Relaxed crystal structures

Na8Si7O18 (R-3m), relaxed in r2SCAN+rVV10:
{"group": "R-3m", "cell": {"a": 9.874, "c": 12.956}, "sites": [["Na", "6c", 0, 0, 0.2343], ["Na", "9d", 0.5, 0, 0.5], ["Na", "9e", 0.5, 0, 0], ["Si", "3a", 0, 0, 0], ["Si", "18h", 0.1557, 0.8443, 0.5726], ["O", "18g", 0.2657, 0, 0.5], ["O", "18h", 0.0834, 0.9166, 0.0855], ["O", "18h", 0.1103, 0.8897, 0.678]]}

Rb2USi4O12 (P-1), relaxed in r2SCAN+rVV10:
{"group": "P-1", "cell": {"a": 6.787, "b": 8.12, "c": 11.164, "alpha": 73.54, "beta": 89.05, "gamma": 78.36}, "sites": [["Rb", "2i", 0.1711, 0.2398, 0.3467], ["Rb", "2i", 0.197, 0.1991, 0.9893], ["U", "2i", 0.3212, 0.786, 0.8321], ["Si", "2i", 0.0352, 0.8252, 0.2889], ["Si", "2i", 0.2987, 0.7478, 0.5179], ["Si", "2i", 0.3224, 0.3622, 0.6195], ["Si", "2i", 0.3776, 0.6302, 0.1701], ["O", "2i", 0.0449, 0.0041, 0.824], ["O", "2i", 0.1504, 0.2496, 0.6367], ["O", "2i", 0.1482, 0.6331, 0.8648], ["O", "2i", 0.1705, 0.8696, 0.3907], ["O", "2i", 0.1661, 0.6659, 0.2415], ["O", "2i", 0.2122, 0.5666, 0.5616], ["O", "2i", 0.2727, 0.8456, 0.6231], ["O", "2i", 0.3667, 0.7665, 0.0338], ["O", "2i", 0.4179, 0.4281, 0.1711], ["O", "2i", 0.4431, 0.3355, 0.7481], ["O", "2i", 0.466, 0.3043, 0.5144], ["O", "2i", 0.5012, 0.0674, 0.1984]]}

La2Si3O9 (P63/m), relaxed in r2SCAN+rVV10:
{"group": "P6_3/m", "cell": {"a": 6.742, "c": 10.088}, "sites": [["La", "4f", "1/3", "2/3", 0.0338], ["Si", "6h", 0.2783, 0.0474, 0.25], ["O", "6h", 0.0402, 0.7954, 0.25], ["O", "12i", 0.0491, 0.6394, 0.6164]]}

Na3SnTaSi3O12 (Cc), relaxed in r2SCAN+rVV10:
{"group": "Cc", "cell": {"a": 15.427, "b": 8.956, "c": 8.957, "beta": 124.5}, "sites": [["Na", "4a", 0, 0.0637, 0], ["Na", "4a", 0.0898, 0.271, 0.7699], ["Na", "4a", 0.3328, 0.1086, 1.045], ["Sn", "4a", 0.4271, 0.2466, 0.8469], ["Ta", "4a", 0.2229, 0.2536, 0.2212], ["Si", "4a", 0.1838, 0.1085, 0.5459], ["Si", "4a", 0.3272, 0.4572, 1.0403], ["Si", "4a", 0.4686, 0.1054, 0.5278], ["O", "4a", 0.0718, 0.305, 1.0672], ["O", "4a", 0.0771, 0.1733, 0.5112], ["O", "4a", 0.1778, 0.075, 1.0516], ["O", "4a", 0.2014, 0.142, 0.3845], ["O", "4a", 0.2404, 0.3519, 1.0385], ["O", "4a", 0.2665, 0.4312, 0.3648], ["O", "4a", 0.2796, 0.1704, 0.7396], ["O", "4a", 0.3695, 0.1781, 0.3381], ["O", "4a", 0.3945, 0.4453, 0.7217], ["O", "4a", 0.4126, 0.3518, 1.0397], ["O", "4a", 0.4463, 0.1292, 0.6805], ["O", "4a", 0.4809, 0.0722, 1.0236]]}

CaMg3Si4O12 (C2), relaxed in r2SCAN+rVV10:
{"group": "C2", "cell": {"a": 9.679, "b": 8.835, "c": 5.217, "beta": 106.65}, "sites": [["Ca", "2a", 0, 0.0025, 0], ["Mg", "2a", 0, 0.6093, 0], ["Mg", "2b", 0, 0.4439, 0.5], ["Mg", "2b", 0, 0.7956, 0.5], ["Si", "4c", 0.207, 0.2918, 1.0066], ["Si", "4c", 0.2103, 0.1062, 0.5135], ["O", "4c", 0.1157, 0.6101, 0.3939], ["O", "4c", 0.1196, 0.7899, 0.896], ["O", "4c", 0.1237, 0.4442, 0.8881], ["O", "4c", 0.1388, 0.9462, 0.4209], ["O", "4c", 0.1467, 0.2219, 0.2515], ["O", "4c", 0.1492, 0.1673, 0.7592]]}
